Relaxed structures from a DFT study of Al(C2H5)2(hfac) adsorbed on Al-terminated θ-CuAl2(001)

They can include metastable forms and reference structures, such as a clean host or a free molecule. Learned potentials proposed many of the starting structures, and made any amorphous part.

A slab (Al81C9Cu30F6H11O2), relaxed in rev-vdW-DF2 with the first 60 atoms held:
139
Lattice="13.5152 0 0 0 13.5152 0 0 0 27.5" pbc="T T F"
Al 2.275 0.068 6
Al 5.474 0.428 6
Al 13.447 2.275 6
Al 3.131 2.635 6
Al 7.681 2.771 6
Al 10.88 3.131 6
Al 5.338 4.978 6
Al 8.537 5.338 6
Al 13.087 5.474 6
Al 2.771 5.834 6
Al 10.744 7.681 6
Al 0.428 8.041 6
Al 4.978 8.177 6
Al 8.177 8.537 6
Al 2.635 10.384 6
Al 5.834 10.744 6
Al 10.384 10.88 6
Al 0.068 11.24 6
Al 8.041 13.087 6
Al 11.24 13.447 6
Cu 0 0 7.218
Cu 9.461 1.352 7.218
Cu 5.406 2.703 7.218
Cu 1.352 4.055 7.218
Cu 10.812 5.406 7.218
Cu 6.758 6.758 7.218
Cu 2.703 8.109 7.218
Cu 12.164 9.461 7.218
Cu 8.109 10.812 7.218
Cu 4.055 12.164 7.218
Al 3.987 0.924 8.435
Al 7.186 1.284 8.435
Al 11.736 1.419 8.435
Al 1.419 1.779 8.435
Al 9.393 3.627 8.435
Al 12.591 3.987 8.435
Al 3.627 4.122 8.435
Al 6.826 4.482 8.435
Al 1.284 6.33 8.435
Al 4.482 6.69 8.435
Al 9.033 6.826 8.435
Al 12.232 7.186 8.435
Al 6.69 9.033 8.435
Al 9.889 9.393 8.435
Al 0.924 9.529 8.435
Al 4.122 9.889 8.435
Al 12.096 11.736 8.435
Al 1.779 12.096 8.435
Al 6.33 12.232 8.435
Al 9.529 12.591 8.435
Cu 0 0 9.653
Cu 9.461 1.352 9.653
Cu 5.406 2.703 9.653
Cu 1.352 4.055 9.653
Cu 10.812 5.406 9.653
Cu 6.758 6.758 9.653
Cu 2.703 8.109 9.653
Cu 12.164 9.461 9.653
Cu 8.109 10.812 9.653
Cu 4.055 12.164 9.653
Al 2.29 0.103 10.796
Al 5.497 0.439 10.813
Al 13.428 2.29 10.803
Al 7.682 2.824 10.764
Al 10.891 3.135 10.815
Al 5.341 4.995 10.803
Al 8.516 5.356 10.848
Al 13.092 5.489 10.814
Al 2.807 5.844 10.758
Al 10.723 7.669 10.79
Al 0.422 8.023 10.821
Al 4.976 8.155 10.825
Al 8.202 8.504 10.767
Al 2.617 10.392 10.81
Al 5.832 10.701 10.791
Al 0.077 11.226 10.805
Al 8.023 13.092 10.807
Al 11.227 13.406 10.798
Al 3.139 2.65 10.854
Al 10.378 10.849 10.863
Cu 9.466 1.341 12.113
Cu 1.373 4.063 12.133
Cu 6.715 6.732 12.094
Cu 2.722 8.122 12.147
Cu 8.126 10.789 12.133
Cu 4.072 12.169 12.125
Cu 13.513 13.512 12.112
Cu 5.399 2.765 12.157
Cu 10.76 5.418 12.159
Cu 12.127 9.428 12.15
Al 9.22 3.629 12.976
Al 3.699 4.441 12.98
Al 9.777 9.057 13.026
Al 4.25 9.881 13.01
Al 3.947 0.94 13.074
Al 7.184 1.316 13.088
Al 11.759 1.477 13.059
Al 1.458 1.76 13.075
Al 12.585 3.969 13.088
Al 1.295 6.338 13.095
Al 12.29 7.136 13.086
Al 6.724 8.995 13.059
Al 0.914 9.579 13.078
Al 12.058 11.74 13.082
Al 1.772 12.061 13.068
Al 6.377 12.311 13.059
Al 9.572 12.576 13.085
Al 6.732 4.529 13.331
Al 8.819 6.568 13.418
Al 4.557 6.928 13.409
H 3.573 3.481 15.003
O 6.822 5.044 15.179
C 7.863 6.06 15.336
O 4.989 6.984 15.316
C 6.051 7.794 15.715
C 7.337 7.356 15.79
H 5.539 2.158 15.922
F 9.444 4.342 15.88
C 4.014 3.742 15.986
F 4.446 9.542 15.986
Al 5.26 5.28 16.208
H 8.067 8.046 16.221
C 8.921 5.528 16.294
F 6.566 10.05 16.276
F 9.952 6.414 16.396
C 5.64 9.067 16.427
C 4.683 2.47 16.544
H 3.982 1.619 16.586
H 3.129 3.999 16.601
H 5.066 2.626 17.565
F 8.467 5.309 17.557
F 5.493 8.875 17.764
C 5.48 5.661 18.128
H 6.202 6.464 18.335
H 3.659 6.883 18.36
H 5.913 4.761 18.601
H 3.411 5.163 18.704
C 4.132 5.991 18.801
H 4.245 6.19 19.878

A slab (Al81C9Cu30F6H11O2), relaxed in rev-vdW-DF2 with the first 60 atoms held:
139
Lattice="13.5152 0 0 0 13.5152 0 0 0 27.5" pbc="T T F"
Al 2.275 0.068 6
Al 5.474 0.428 6
Al 13.447 2.275 6
Al 3.131 2.635 6
Al 7.681 2.771 6
Al 10.88 3.131 6
Al 5.338 4.978 6
Al 8.537 5.338 6
Al 13.087 5.474 6
Al 2.771 5.834 6
Al 10.744 7.681 6
Al 0.428 8.041 6
Al 4.978 8.177 6
Al 8.177 8.537 6
Al 2.635 10.384 6
Al 5.834 10.744 6
Al 10.384 10.88 6
Al 0.068 11.24 6
Al 8.041 13.087 6
Al 11.24 13.447 6
Cu 0 0 7.218
Cu 9.461 1.352 7.218
Cu 5.406 2.703 7.218
Cu 1.352 4.055 7.218
Cu 10.812 5.406 7.218
Cu 6.758 6.758 7.218
Cu 2.703 8.109 7.218
Cu 12.164 9.461 7.218
Cu 8.109 10.812 7.218
Cu 4.055 12.164 7.218
Al 3.987 0.924 8.435
Al 7.186 1.284 8.435
Al 11.736 1.419 8.435
Al 1.419 1.779 8.435
Al 9.393 3.627 8.435
Al 12.591 3.987 8.435
Al 3.627 4.122 8.435
Al 6.826 4.482 8.435
Al 1.284 6.33 8.435
Al 4.482 6.69 8.435
Al 9.033 6.826 8.435
Al 12.232 7.186 8.435
Al 6.69 9.033 8.435
Al 9.889 9.393 8.435
Al 0.924 9.529 8.435
Al 4.122 9.889 8.435
Al 12.096 11.736 8.435
Al 1.779 12.096 8.435
Al 6.33 12.232 8.435
Al 9.529 12.591 8.435
Cu 0 0 9.653
Cu 9.461 1.352 9.653
Cu 5.406 2.703 9.653
Cu 1.352 4.055 9.653
Cu 10.812 5.406 9.653
Cu 6.758 6.758 9.653
Cu 2.703 8.109 9.653
Cu 12.164 9.461 9.653
Cu 8.109 10.812 9.653
Cu 4.055 12.164 9.653
Al 2.274 0.092 10.812
Al 5.499 0.424 10.819
Al 13.418 2.306 10.752
Al 3.116 2.628 10.817
Al 7.713 2.81 10.764
Al 10.885 3.144 10.806
Al 5.337 4.985 10.814
Al 8.565 5.337 10.845
Al 13.075 5.453 10.828
Al 2.798 5.831 10.808
Al 10.706 7.67 10.771
Al 0.401 8 10.778
Al 4.995 8.187 10.808
Al 8.192 8.515 10.782
Al 2.61 10.395 10.813
Al 5.833 10.726 10.821
Al 10.374 10.876 10.849
Al 0.07 11.237 10.811
Al 8.039 13.098 10.81
Al 11.232 13.439 10.842
Cu 13.492 0.014 12.127
Cu 9.506 1.392 12.147
Cu 5.397 2.692 12.121
Cu 1.338 4.083 12.144
Cu 10.833 5.36 12.098
Cu 6.817 6.728 12.15
Cu 2.704 8.117 12.124
Cu 12.121 9.453 12.127
Cu 8.117 10.779 12.143
Cu 4.059 12.171 12.136
Al 11.861 1.704 12.974
Al 6.967 4.385 12.975
Al 1.181 6.399 13.006
Al 9.775 9.078 13.024
Al 3.882 0.956 13.067
Al 7.227 1.314 13.095
Al 1.386 1.808 13.094
Al 3.651 4.19 13.074
Al 4.501 6.67 13.086
Al 12.187 7.185 13.062
Al 6.669 9.001 13.093
Al 0.9 9.556 13.067
Al 4.192 9.87 13.068
Al 12.038 11.747 13.088
Al 1.747 12.047 13.073
Al 6.379 12.328 13.062
Al 9.552 12.583 13.089
Al 9.492 3.601 13.334
Al 12.676 4.21 13.406
Al 9.049 6.501 13.407
H 11.07 0.92 15.005
O 9.733 4.08 15.184
O 12.363 4.541 15.306
C 9.509 5.518 15.335
C 11.999 5.828 15.699
H 0.011 1.269 15.779
C 10.705 6.242 15.785
F 7.208 5.097 15.862
C 11.338 1.387 15.974
F 0.817 6.281 15.964
Al 11.135 3.35 16.217
H 10.533 7.231 16.217
C 8.335 5.737 16.279
F 12.924 7.936 16.306
C 12.719 0.894 16.434
C 13.09 6.592 16.421
F 8.041 7.065 16.365
H 12.793 13.308 16.432
H 10.563 0.975 16.654
H 12.951 1.237 17.455
F 8.551 5.303 17.551
F 13.104 6.313 17.751
C 11.187 3.799 18.136
H 10.923 4.846 18.341
H 12.242 3.704 18.457
H 9.248 2.93 18.714
H 10.612 1.814 18.902
C 10.311 2.87 18.998
H 10.371 3.122 20.068

A slab (Al81C9Cu30F6H11O2), relaxed in rev-vdW-DF2 with the first 60 atoms held:
139
Lattice="13.5152 0 0 0 13.5152 0 0 0 27.5" pbc="T T F"
Al 2.275 0.068 6
Al 5.474 0.428 6
Al 13.447 2.275 6
Al 3.131 2.635 6
Al 7.681 2.771 6
Al 10.88 3.131 6
Al 5.338 4.978 6
Al 8.537 5.338 6
Al 13.087 5.474 6
Al 2.771 5.834 6
Al 10.744 7.681 6
Al 0.428 8.041 6
Al 4.978 8.177 6
Al 8.177 8.537 6
Al 2.635 10.384 6
Al 5.834 10.744 6
Al 10.384 10.88 6
Al 0.068 11.24 6
Al 8.041 13.087 6
Al 11.24 13.447 6
Cu 0 0 7.218
Cu 9.461 1.352 7.218
Cu 5.406 2.703 7.218
Cu 1.352 4.055 7.218
Cu 10.812 5.406 7.218
Cu 6.758 6.758 7.218
Cu 2.703 8.109 7.218
Cu 12.164 9.461 7.218
Cu 8.109 10.812 7.218
Cu 4.055 12.164 7.218
Al 3.987 0.924 8.435
Al 7.186 1.284 8.435
Al 11.736 1.419 8.435
Al 1.419 1.779 8.435
Al 9.393 3.627 8.435
Al 12.591 3.987 8.435
Al 3.627 4.122 8.435
Al 6.826 4.482 8.435
Al 1.284 6.33 8.435
Al 4.482 6.69 8.435
Al 9.033 6.826 8.435
Al 12.232 7.186 8.435
Al 6.69 9.033 8.435
Al 9.889 9.393 8.435
Al 0.924 9.529 8.435
Al 4.122 9.889 8.435
Al 12.096 11.736 8.435
Al 1.779 12.096 8.435
Al 6.33 12.232 8.435
Al 9.529 12.591 8.435
Cu 0 0 9.653
Cu 9.461 1.352 9.653
Cu 5.406 2.703 9.653
Cu 1.352 4.055 9.653
Cu 10.812 5.406 9.653
Cu 6.758 6.758 9.653
Cu 2.703 8.109 9.653
Cu 12.164 9.461 9.653
Cu 8.109 10.812 9.653
Cu 4.055 12.164 9.653
Al 2.306 0.095 10.752
Al 5.45 0.441 10.83
Al 13.439 2.283 10.842
Al 3.145 2.629 10.809
Al 7.67 2.81 10.772
Al 10.877 3.141 10.848
Al 5.337 4.95 10.847
Al 8.515 5.324 10.782
Al 13.099 5.476 10.809
Al 2.811 5.803 10.764
Al 10.725 7.681 10.822
Al 0.424 8.015 10.818
Al 4.985 8.178 10.814
Al 8.186 8.52 10.809
Al 2.627 10.4 10.818
Al 5.83 10.717 10.808
Al 10.394 10.904 10.812
Al 0.091 11.241 10.813
Al 7.998 13.114 10.777
Al 11.235 13.444 10.811
Cu 0.009 0.018 12.127
Cu 9.453 1.394 12.127
Cu 5.362 2.684 12.099
Cu 1.396 4.006 12.147
Cu 10.78 5.399 12.141
Cu 6.728 6.7 12.149
Cu 2.692 8.117 12.121
Cu 12.17 9.454 12.136
Cu 8.115 10.81 12.124
Cu 4.08 12.179 12.146
Al 1.698 1.643 12.971
Al 9.082 3.739 13.025
Al 4.386 6.55 12.978
Al 6.396 12.333 13.006
Al 7.185 1.327 13.061
Al 11.748 1.482 13.086
Al 12.584 3.968 13.089
Al 1.317 6.283 13.097
Al 9.001 6.843 13.096
Al 12.33 7.134 13.061
Al 6.668 9.015 13.086
Al 9.868 9.322 13.068
Al 0.954 9.629 13.066
Al 4.188 9.865 13.074
Al 12.041 11.765 13.072
Al 1.805 12.126 13.098
Al 9.552 12.616 13.066
Al 3.608 4.023 13.337
Al 4.209 0.843 13.413
Al 6.508 4.47 13.409
H 1.058 2.598 14.936
O 4.095 3.783 15.186
O 4.549 1.153 15.314
C 5.533 4.006 15.334
C 5.84 1.515 15.694
C 6.258 2.808 15.778
C 1.402 2.246 15.931
F 5.115 6.303 15.882
H 1.108 1.18 15.985
F 6.269 12.697 15.983
F 7.961 0.567 16.224
Al 3.363 2.392 16.23
H 7.251 2.977 16.203
C 5.747 5.169 16.293
C 6.62 0.425 16.403
F 7.075 5.459 16.395
H 13.037 2.952 16.836
H 0.843 4.136 16.906
C 0.611 3.061 16.976
F 5.299 4.935 17.555
F 6.409 0.439 17.745
H 0.845 2.744 18.003
C 3.805 2.306 18.145
H 3.785 0.11 18.324
H 4.875 2.424 18.369
H 2.204 0.856 18.599
H 3.311 3.162 18.639
C 3.286 0.99 18.76
H 3.454 0.945 19.848

A slab (Al81C9Cu30F6H11O2), relaxed in rev-vdW-DF2 with the first 60 atoms held:
139
Lattice="13.5152 0 0 0 13.5152 0 0 0 27.5" pbc="T T F"
Al 2.275 0.068 6
Al 5.474 0.428 6
Al 13.447 2.275 6
Al 3.131 2.635 6
Al 7.681 2.771 6
Al 10.88 3.131 6
Al 5.338 4.978 6
Al 8.537 5.338 6
Al 13.087 5.474 6
Al 2.771 5.834 6
Al 10.744 7.681 6
Al 0.428 8.041 6
Al 4.978 8.177 6
Al 8.177 8.537 6
Al 2.635 10.384 6
Al 5.834 10.744 6
Al 10.384 10.88 6
Al 0.068 11.24 6
Al 8.041 13.087 6
Al 11.24 13.447 6
Cu 0 0 7.218
Cu 9.461 1.352 7.218
Cu 5.406 2.703 7.218
Cu 1.352 4.055 7.218
Cu 10.812 5.406 7.218
Cu 6.758 6.758 7.218
Cu 2.703 8.109 7.218
Cu 12.164 9.461 7.218
Cu 8.109 10.812 7.218
Cu 4.055 12.164 7.218
Al 3.987 0.924 8.435
Al 7.186 1.284 8.435
Al 11.736 1.419 8.435
Al 1.419 1.779 8.435
Al 9.393 3.627 8.435
Al 12.591 3.987 8.435
Al 3.627 4.122 8.435
Al 6.826 4.482 8.435
Al 1.284 6.33 8.435
Al 4.482 6.69 8.435
Al 9.033 6.826 8.435
Al 12.232 7.186 8.435
Al 6.69 9.033 8.435
Al 9.889 9.393 8.435
Al 0.924 9.529 8.435
Al 4.122 9.889 8.435
Al 12.096 11.736 8.435
Al 1.779 12.096 8.435
Al 6.33 12.232 8.435
Al 9.529 12.591 8.435
Cu 0 0 9.653
Cu 9.461 1.352 9.653
Cu 5.406 2.703 9.653
Cu 1.352 4.055 9.653
Cu 10.812 5.406 9.653
Cu 6.758 6.758 9.653
Cu 2.703 8.109 9.653
Cu 12.164 9.461 9.653
Cu 8.109 10.812 9.653
Cu 4.055 12.164 9.653
Al 2.306 0.095 10.752
Al 5.45 0.442 10.83
Al 13.439 2.283 10.842
Al 3.145 2.63 10.809
Al 7.67 2.811 10.772
Al 10.877 3.141 10.848
Al 5.337 4.95 10.847
Al 8.515 5.324 10.782
Al 13.099 5.476 10.809
Al 2.811 5.803 10.764
Al 10.725 7.682 10.822
Al 0.424 8.015 10.818
Al 4.985 8.179 10.813
Al 8.187 8.52 10.809
Al 2.627 10.4 10.818
Al 5.83 10.718 10.808
Al 10.394 10.904 10.812
Al 0.091 11.241 10.813
Al 7.998 13.115 10.777
Al 11.235 13.444 10.811
Cu 0.009 0.018 12.127
Cu 9.453 1.394 12.127
Cu 5.362 2.684 12.099
Cu 1.396 4.007 12.147
Cu 10.78 5.399 12.141
Cu 6.729 6.701 12.149
Cu 2.692 8.117 12.121
Cu 12.17 9.454 12.136
Cu 8.115 10.811 12.124
Cu 4.08 12.18 12.146
Al 1.698 1.643 12.971
Al 9.084 3.739 13.024
Al 4.386 6.552 12.978
Al 6.396 12.334 13.005
Al 7.185 1.328 13.062
Al 11.748 1.482 13.086
Al 12.585 3.968 13.089
Al 1.317 6.284 13.097
Al 9.001 6.843 13.096
Al 12.331 7.134 13.061
Al 6.668 9.016 13.086
Al 9.868 9.322 13.068
Al 0.954 9.63 13.066
Al 4.188 9.866 13.074
Al 12.041 11.765 13.072
Al 1.805 12.126 13.098
Al 9.552 12.616 13.066
Al 3.609 4.026 13.337
Al 4.209 0.844 13.413
Al 6.51 4.471 13.407
H 1.063 2.606 14.937
O 4.098 3.787 15.185
O 4.551 1.157 15.314
C 5.536 4.01 15.333
C 5.843 1.518 15.693
C 6.261 2.811 15.776
C 1.406 2.256 15.933
F 5.12 6.307 15.88
H 1.107 1.192 15.991
F 6.271 12.7 15.982
F 7.963 0.571 16.223
Al 3.367 2.398 16.231
H 7.254 2.98 16.201
C 5.752 5.174 16.291
C 6.622 0.428 16.402
F 7.08 5.462 16.391
H 13.045 2.974 16.837
H 0.856 4.152 16.902
C 0.619 3.078 16.975
F 5.305 4.941 17.554
F 6.41 0.443 17.744
H 0.852 2.764 18.003
C 3.811 2.315 18.146
H 3.786 0.121 18.333
H 4.881 2.433 18.368
H 2.207 0.871 18.607
H 3.319 3.175 18.637
C 3.289 1.003 18.767
H 3.459 0.962 19.855
